Relaxed structures: I-42d CuBSe2(101) on R-3m Ba3V2O8(01-12)

3 cells of CuBSe2(101) on 2 of Ba3V2O8(01-12), with [13-1] along [20-2-1]; the film is strained by +4.7% and −1.0% in the plane and −0.8% along its normal. The learned potential PET-MAD placed the film on the substrate, for up to three pairs of terminations. DFT then relaxed up to 6 Å on each side of the interface, with the rest of the substrate held and the rest of the film rigid, and the same atoms of each slab alone.

The interface (24 B, 24 Ba, 24 Cu, 64 O, 48 Se and 16 V atoms), relaxed in r2SCAN+rVV10:
200
Lattice="5.7508 7.8337 0 -5.7508 7.8337 0 0 0 50.4" pbc="T T F"
O -0.013 6.183 6.815
O -0.013 14.017 6.815
Ba -2.883 5.485 7.384
Ba 2.868 5.485 7.384
O -0.033 1.034 7.624
O -0.033 8.868 7.624
V -0.01 7.279 8.107
V -0.01 15.112 8.107
O 1.462 3.849 8.915
O -1.462 3.852 8.92
O -1.462 11.685 8.92
O 1.462 11.683 8.915
O -4.303 7.022 9.053
O -1.448 7.007 9.075
O 1.448 7.022 9.053
O 4.303 7.007 9.075
Ba -2.868 9.367 9.145
Ba 2.883 9.367 9.145
V 0 3.64 9.792
V 0 11.474 9.792
O 0.001 2.114 10.551
O 0.001 9.947 10.551
Ba -2.874 5.387 10.901
Ba 2.877 5.387 10.901
O 0 4.824 11.039
O 0 12.658 11.039
O -2.877 8.113 11.472
O 2.874 8.113 11.472
Ba 0.001 7.557 11.629
Ba 0.001 15.391 11.629
O -2.874 10.846 11.969
O 2.877 10.846 11.969
V -2.875 9.316 12.694
V 2.875 9.316 12.694
O -4.274 5.928 13.388
O -1.476 5.928 13.388
O 1.476 5.928 13.388
O 4.274 5.927 13.388
Ba 0 3.612 13.531
Ba 0 11.446 13.531
O -4.274 9.13 13.673
O -1.476 9.13 13.673
O 1.476 9.13 13.673
O 4.275 9.13 13.673
V -2.875 5.742 14.367
V 2.875 5.742 14.367
O -2.875 4.199 15.089
O 2.875 4.199 15.089
Ba 0 7.494 15.38
Ba 0 15.327 15.38
O -2.875 6.955 15.583
O 2.875 6.955 15.583
O 0 2.38 15.989
O 0 10.214 15.989
Ba -2.875 9.675 16.192
Ba 2.875 9.675 16.192
O 0 5.136 16.483
O 0 12.97 16.483
V 0 3.593 17.205
V 0 11.427 17.205
O -4.352 8.038 17.899
O -1.399 8.038 17.899
O 1.399 8.038 17.899
O 4.352 8.038 17.899
Ba -2.875 5.723 18.041
Ba 2.875 5.723 18.041
O -1.399 3.407 18.184
O 1.399 3.407 18.184
O -1.399 11.241 18.184
O 1.399 11.241 18.184
V 0 0.019 18.878
V 0 7.852 18.878
O -0.022 14.128 19.538
O -0.024 6.331 19.621
Ba 2.893 9.596 19.89
Ba -2.869 9.592 19.961
O 0.001 1.2 20.133
O 0.001 9.066 20.09
O 2.876 4.427 20.526
O -2.905 4.51 20.503
Ba 0.021 3.952 20.681
Ba 0.003 11.79 20.663
O 2.806 7.147 20.917
O -3.073 7.238 20.977
V 2.887 5.649 21.735
V -2.938 5.72 21.722
O -1.445 2.438 22.41
Ba 0.174 7.751 22.387
O 1.485 10.084 22.451
O 1.444 5.445 22.643
O -1.449 5.631 22.581
O -1.558 9.836 22.556
O -1.381 13.287 22.574
Ba 0.002 15.646 22.562
O 1.427 2.408 22.695
O 1.409 13.29 22.654
V 2.942 9.813 23.357
V -2.925 9.853 23.613
O 3.137 8.191 23.671
Ba -0.281 4.142 24.25
Ba -0.008 11.633 24.215
O -3.221 8.313 24.31
O 2.95 10.829 24.766
O -2.522 11.062 24.781
Cu -3.572 7.429 25.939
Cu 2.157 9.747 26.149
Cu 2.633 4.095 26.36
Se 0.73 8.004 26.487
Se 0.926 13.434 26.648
Se 0.717 2.721 26.762
Cu -0.778 9.488 27.547
Cu 4.942 6.866 27.59
Cu -0.807 4.174 27.78
Se 2.878 5.782 27.941
Se -2.874 8.457 28.034
Se 2.842 11.032 28.048
B 1.244 7.191 28.3
B 1.321 12.484 28.41
B 1.257 1.911 28.505
Se -0.506 6.12 28.927
Se -0.487 11.351 28.892
Se -0.533 0.824 29.015
B -2.266 7.143 29.528
B -2.269 12.327 29.51
B 3.459 9.709 29.557
Se 1.857 8.394 29.901
Se 1.865 3.222 29.98
Se -3.857 5.847 29.976
Cu -0.044 4.506 30.613
Cu -0.006 9.736 30.588
Cu -0.028 14.904 30.672
Se 3.979 5.579 31.238
Se -1.75 8.218 31.248
Se -1.774 2.974 31.256
Cu 2.228 7.065 31.834
Cu -3.522 9.676 31.834
Cu 2.229 12.287 31.834
Se 0.341 0.581 32.593
Se 0.341 5.804 32.593
Se 0.341 11.027 32.593
B -1.298 1.882 32.968
B -1.297 7.104 32.968
B -1.298 12.327 32.968
Se -3.062 6.048 33.541
Se 2.689 8.66 33.541
Se -3.062 11.271 33.541
B 0.92 4.493 34.113
B -4.831 7.105 34.113
B 0.92 9.716 34.113
Se -0.716 3.194 34.487
Se -0.717 8.417 34.487
Se -0.717 13.639 34.487
Cu -2.602 4.452 35.247
Cu 3.149 7.063 35.247
Cu -2.602 9.675 35.247
Se 1.364 5.584 35.836
Se -4.386 8.195 35.836
Se 1.364 10.806 35.836
Cu -0.419 1.842 36.425
Cu -0.419 7.065 36.425
Cu -0.419 12.287 36.425
Se -2.307 5.804 37.184
Se 3.444 8.415 37.184
Se -2.307 11.027 37.184
B 1.806 4.493 37.559
B -3.945 7.104 37.559
B 1.806 9.716 37.559
Se 0.041 3.437 38.132
Se 0.041 8.66 38.132
Se 0.041 13.882 38.132
B -1.724 4.501 38.696
B 4.027 7.112 38.696
B -1.724 9.723 38.696
Se 2.418 5.8 39.081
Se -3.333 8.411 39.081
Se 2.418 11.023 39.081
Cu 0.548 1.829 39.843
Cu 0.548 7.052 39.843
Cu 0.548 12.274 39.843
Se -1.262 5.588 40.406
Se 4.489 8.199 40.406
Se -1.262 10.81 40.406
Cu 2.809 4.527 41.062
Cu -2.942 7.138 41.062
Cu 2.809 9.75 41.062
Se 0.907 3.26 41.712
Se 0.907 8.482 41.712
Se 0.907 13.705 41.712
B -0.878 4.519 42.144
B 4.873 7.13 42.144
B -0.878 9.742 42.144
B 1.34 6.811 42.645
B -4.411 9.422 42.645
B 1.34 12.033 42.645
Se 3.209 6.054 42.875
Se -2.542 8.666 42.875
Se 3.209 11.277 42.875
Se -0.139 0.594 43.547
Se -0.139 5.817 43.547
Se -0.139 11.039 43.547

The strained slab of I-42d CuBSe2(101) alone (24 B, 24 Cu and 48 Se atoms), relaxed in r2SCAN+rVV10:
96
Lattice="5.7508 7.8337 0 -5.7508 7.8337 0 0 0 30.24" pbc="T T F"
Se 0.686 2.558 6.593
Se 0.687 7.781 6.594
Se 0.687 13.003 6.594
Cu 1.846 4.421 6.844
Cu -3.906 7.034 6.844
Cu 1.844 9.645 6.845
Cu -0.654 4.215 7.634
Cu -0.655 9.437 7.634
Cu -0.655 14.66 7.634
Se 2.921 5.878 8.15
Se -2.83 8.49 8.151
Se 2.921 11.101 8.151
B 1.233 1.946 8.476
B 1.234 7.169 8.477
B 1.233 12.391 8.477
Se -0.516 0.821 9.07
Se -0.515 6.043 9.07
Se -0.516 11.266 9.07
B -2.275 7.089 9.642
B 3.476 9.7 9.642
B -2.276 12.312 9.642
Se 1.842 3.204 10.034
Se -3.909 5.815 10.034
Se 1.842 8.427 10.034
Cu -0.042 4.463 10.762
Cu -0.043 9.686 10.762
Cu -0.042 14.908 10.762
Se -1.786 2.959 11.358
Se 3.964 5.57 11.358
Se -1.786 8.181 11.358
Cu 2.207 7.057 11.941
Cu -3.544 9.668 11.941
Cu 2.207 12.28 11.941
Se 0.319 0.574 12.7
Se 0.319 5.796 12.7
Se 0.319 11.019 12.7
B -1.319 1.874 13.076
B -1.319 7.097 13.076
B -1.319 12.319 13.076
Se -3.083 6.041 13.649
Se 2.667 8.652 13.649
Se -3.083 11.263 13.649
B 0.899 4.486 14.221
B -4.852 7.097 14.221
B 0.898 9.708 14.221
Se -0.738 3.187 14.594
Se -0.738 8.409 14.594
Se -0.738 13.632 14.594
Cu -2.624 4.444 15.354
Cu 3.127 7.056 15.354
Cu -2.624 9.667 15.354
Se 1.343 5.577 15.943
Se -4.408 8.188 15.943
Se 1.343 10.799 15.943
Cu -0.441 1.835 16.532
Cu -0.441 7.057 16.532
Cu -0.441 12.28 16.532
Se -2.328 5.796 17.291
Se 3.423 8.408 17.291
Se -2.328 11.019 17.291
B 1.784 4.485 17.666
B -3.967 7.097 17.666
B 1.784 9.708 17.666
Se 0.02 3.43 18.239
Se 0.02 8.652 18.239
Se 0.02 13.875 18.239
B -1.745 4.493 18.803
B 4.005 7.104 18.803
B -1.745 9.716 18.803
Se 2.396 5.793 19.189
Se -3.354 8.404 19.189
Se 2.396 11.015 19.189
Cu 0.526 1.822 19.95
Cu 0.526 7.044 19.95
Cu 0.526 12.267 19.95
Se -1.283 5.58 20.513
Se 4.468 8.191 20.513
Se -1.283 10.803 20.513
Cu 2.788 4.52 21.169
Cu -2.963 7.131 21.169
Cu 2.788 9.742 21.169
Se 0.886 3.252 21.82
Se 0.886 8.475 21.82
Se 0.886 13.697 21.82
B -0.9 4.512 22.251
B 4.851 7.123 22.251
B -0.9 9.734 22.251
B 1.318 6.803 22.753
B -4.433 9.414 22.753
B 1.318 12.026 22.753
Se 3.188 6.047 22.982
Se -2.563 8.658 22.982
Se 3.188 11.269 22.982
Se -0.161 0.587 23.654
Se -0.161 5.809 23.654
Se -0.161 11.031 23.654

The interface (24 B, 24 Ba, 24 Cu, 64 O, 48 Se and 16 V atoms), relaxed in r2SCAN+rVV10:
200
Lattice="5.7508 7.8337 0 -5.7508 7.8337 0 0 0 50.4" pbc="T T F"
O -0.013 6.183 6.78
O -0.013 14.017 6.78
Ba -2.883 5.485 7.348
Ba 2.868 5.485 7.348
O -0.033 1.034 7.588
O -0.033 8.868 7.588
V -0.01 7.279 8.071
V -0.01 15.112 8.071
O 1.462 3.849 8.88
O -1.462 3.852 8.884
O -1.462 11.685 8.884
O 1.462 11.683 8.88
O -4.303 7.022 9.018
O -1.448 7.007 9.04
O 1.448 7.022 9.018
O 4.303 7.007 9.04
Ba -2.868 9.367 9.11
Ba 2.883 9.367 9.11
V 0 3.64 9.757
V 0 11.474 9.757
O 0.001 2.114 10.516
O 0.001 9.947 10.516
Ba -2.874 5.387 10.865
Ba 2.877 5.387 10.865
O 0 4.824 11.004
O 0 12.658 11.004
O -2.877 8.113 11.436
O 2.874 8.113 11.436
Ba 0.001 7.557 11.593
Ba 0.001 15.391 11.593
O -2.874 10.846 11.933
O 2.877 10.846 11.933
V -2.875 9.316 12.659
V 2.875 9.316 12.659
O -4.274 5.928 13.352
O -1.476 5.928 13.352
O 1.476 5.928 13.352
O 4.274 5.927 13.352
Ba 0 3.612 13.495
Ba 0 11.446 13.495
O -4.274 9.13 13.637
O -1.476 9.13 13.637
O 1.476 9.13 13.637
O 4.275 9.13 13.637
V -2.875 5.742 14.331
V 2.875 5.742 14.331
O -2.875 4.199 15.053
O 2.875 4.199 15.053
Ba 0 7.494 15.344
Ba 0 15.327 15.344
O -2.875 6.955 15.547
O 2.875 6.955 15.547
O 0 2.38 15.953
O 0 10.214 15.953
Ba -2.875 9.675 16.157
Ba 2.875 9.675 16.157
O 0 5.136 16.447
O 0 12.97 16.447
V 0 3.593 17.169
V 0 11.427 17.169
O -4.352 8.038 17.863
O -1.399 8.038 17.863
O 1.399 8.038 17.863
O 4.352 8.038 17.863
Ba -2.875 5.723 18.006
Ba 2.875 5.723 18.006
O -1.399 3.407 18.148
O 1.399 3.407 18.148
O -1.399 11.241 18.148
O 1.399 11.241 18.148
V 0 0.019 18.842
V 0 7.852 18.842
O 0.035 6.304 19.517
O -0.025 14.147 19.542
Ba -2.889 9.591 19.866
Ba 2.888 9.591 19.856
O 0.03 1.218 20.073
O -0.049 9.037 20.096
O -2.808 4.474 20.447
O 2.896 4.429 20.53
Ba -0.002 11.805 20.643
Ba 0.022 3.962 20.679
O -2.903 7.187 20.739
O 2.877 7.164 21.012
V -2.854 5.73 21.613
V 2.894 5.631 21.771
O 1.456 10.2 22.265
O -1.433 2.256 22.367
Ba -0.038 15.6 22.42
O -1.399 5.592 22.52
Ba 0.185 7.808 22.497
O 1.418 13.344 22.452
O -1.388 13.261 22.63
O 1.506 2.383 22.672
O 1.442 5.435 22.663
O -1.476 9.979 23.202
V 2.843 9.915 23.269
O -3.272 7.975 23.669
V -3.056 9.598 23.735
O 2.659 8.363 23.848
Ba -0.277 4.004 24.266
Ba 0.355 11.844 24.274
O 2.844 11.129 24.46
O -3.497 10.18 25.429
Se -1.73 6.721 26.491
Se -1.849 12.222 26.458
Se 4.146 9.251 26.615
B -3.272 10.66 26.683
Se 0.691 9.094 27.149
Se 0.698 14.336 27.193
Se 0.651 3.889 27.358
B -3.178 5.723 27.44
B 2.572 8.346 27.443
B -1.041 8.073 27.908
B -0.971 2.801 27.975
B -1.025 13.309 27.959
Se -2.766 4.031 28.337
Se -2.656 9.388 28.274
Se 2.968 6.711 28.424
Cu -4.516 8.091 28.964
Cu 1.076 10.62 28.969
Cu 1.083 5.44 29.073
Se -0.6 6.996 29.643
Se -0.594 12.204 29.646
Se -0.553 1.736 29.695
Cu -2.396 5.482 30.169
Cu 3.37 8.144 30.247
Cu -2.369 10.711 30.213
Se 1.516 4.141 30.997
Se -4.253 6.773 30.963
Se 1.477 9.384 30.977
B -0.108 2.844 31.377
B -0.136 8.065 31.365
B -0.113 13.292 31.353
Se -1.876 3.913 31.931
Se 3.874 6.525 31.931
Se -1.876 9.136 31.931
B 2.106 5.469 32.503
B -3.645 8.08 32.503
B 2.106 10.691 32.503
Se 0.469 1.545 32.877
Se 0.469 6.768 32.877
Se 0.469 11.99 32.877
Cu -1.416 5.51 33.637
Cu 4.334 8.121 33.637
Cu -1.416 10.732 33.637
Se 2.55 4.378 34.226
Se -3.201 6.989 34.226
Se 2.55 9.6 34.226
Cu 0.766 2.897 34.815
Cu 0.767 8.12 34.815
Cu 0.767 13.342 34.815
Se -1.121 4.158 35.574
Se 4.63 6.769 35.574
Se -1.121 9.38 35.574
B 2.991 5.469 35.949
B -2.76 8.08 35.949
B 2.991 10.691 35.949
Se 1.227 6.525 36.522
Se -4.524 9.136 36.522
Se 1.227 11.747 36.522
B -0.542 5.469 37.094
B 5.209 8.08 37.094
B -0.542 10.691 37.094
Se -2.179 6.768 37.468
Se 3.572 9.379 37.468
Se -2.179 11.99 37.468
Cu 1.687 2.899 38.228
Cu 1.687 8.121 38.228
Cu 1.687 13.344 38.228
Se -0.071 4.385 38.81
Se -0.071 9.607 38.81
Se -0.071 14.83 38.81
Cu -1.823 2.895 39.391
Cu 3.928 5.506 39.391
Cu -1.823 8.118 39.391
Se 2.044 6.75 40.143
Se -3.707 9.361 40.143
Se 2.044 11.972 40.143
B 0.407 5.473 40.528
B -5.344 8.084 40.528
B 0.407 10.695 40.528
Se -1.355 6.529 41.08
Se 4.396 9.14 41.08
Se -1.355 11.752 41.08
B -3.094 5.411 41.701
B 2.657 8.022 41.701
B -3.094 10.633 41.701
Se 0.948 4.082 42.025
Se -4.803 6.693 42.025
Se 0.948 9.304 42.025
Cu -1.223 3.137 42.528
Cu -1.223 8.36 42.528
Cu -1.223 13.582 42.528
Cu 2.049 5.537 43.31
Cu -3.702 8.149 43.31
Cu 2.049 10.76 43.31
Se -2.544 4.789 43.582
Se 3.207 7.4 43.582
Se -2.544 10.012 43.582

The strained slab of I-42d CuBSe2(101) alone (24 B, 24 Cu and 48 Se atoms), relaxed in r2SCAN+rVV10:
96
Lattice="5.7508 7.8337 0 -5.7508 7.8337 0 0 0 30.24" pbc="T T F"
Se -1.726 6.773 6.602
Se 4.025 9.384 6.601
Se -1.726 11.995 6.602
Se 0.693 3.896 7.262
Se 0.693 9.118 7.262
Se 0.693 14.341 7.262
B -3.179 5.775 7.54
B 2.572 8.386 7.539
B -3.179 10.997 7.54
B -0.959 2.828 7.999
B -0.958 8.052 8
B -0.959 13.274 8
Se -2.737 4.086 8.428
Se 3.014 6.697 8.427
Se -2.737 9.308 8.428
Cu 1.124 5.42 9.059
Cu -4.627 8.031 9.059
Cu 1.124 10.643 9.059
Se -0.567 1.762 9.728
Se -0.568 6.984 9.728
Se -0.567 12.206 9.728
Cu -2.379 5.508 10.276
Cu 3.372 8.12 10.276
Cu -2.378 10.731 10.276
Se 1.499 4.159 11.054
Se -4.252 6.77 11.054
Se 1.499 9.381 11.054
B -0.11 2.845 11.436
B -0.11 8.068 11.436
B -0.11 13.29 11.436
Se -1.87 3.916 12.004
Se 3.88 6.527 12.004
Se -1.87 9.138 12.004
B 2.112 5.471 12.576
B -3.639 8.082 12.576
B 2.112 10.694 12.576
Se 0.475 1.548 12.95
Se 0.475 6.77 12.95
Se 0.475 11.992 12.95
Cu -1.41 5.512 13.71
Cu 4.34 8.124 13.71
Cu -1.41 10.735 13.71
Se 2.556 4.38 14.299
Se -3.195 6.992 14.299
Se 2.556 9.603 14.299
Cu 0.772 2.9 14.888
Cu 0.773 8.122 14.888
Cu 0.772 13.345 14.888
Se -1.115 4.16 15.647
Se 4.636 6.772 15.647
Se -1.115 9.383 15.647
B 2.997 5.472 16.022
B -2.753 8.083 16.022
B 2.997 10.694 16.022
Se 1.233 6.527 16.595
Se -4.518 9.138 16.595
Se 1.233 11.75 16.595
B -0.536 5.471 17.167
B 5.215 8.082 17.167
B -0.536 10.694 17.167
Se -2.172 6.77 17.541
Se 3.578 9.381 17.541
Se -2.172 11.992 17.541
Cu 1.693 2.901 18.301
Cu 1.693 8.124 18.301
Cu 1.693 13.346 18.301
Se -0.065 4.387 18.883
Se -0.065 9.61 18.883
Se -0.065 14.832 18.883
Cu -1.817 2.898 19.463
Cu 3.934 5.509 19.463
Cu -1.817 8.12 19.463
Se 2.05 6.752 20.216
Se -3.701 9.363 20.216
Se 2.05 11.974 20.216
B 0.413 5.475 20.601
B -5.338 8.086 20.601
B 0.413 10.698 20.601
Se -1.349 6.532 21.153
Se 4.402 9.143 21.153
Se -1.349 11.754 21.153
B -3.088 5.413 21.774
B 2.663 8.024 21.774
B -3.088 10.635 21.774
Se 0.954 4.084 22.098
Se -4.797 6.695 22.098
Se 0.954 9.307 22.098
Cu -1.217 3.139 22.601
Cu -1.217 8.362 22.601
Cu -1.217 13.584 22.601
Cu 2.055 5.54 23.383
Cu -3.696 8.151 23.383
Cu 2.055 10.762 23.383
Se -2.538 4.792 23.655
Se 3.213 7.403 23.655
Se -2.538 10.014 23.655
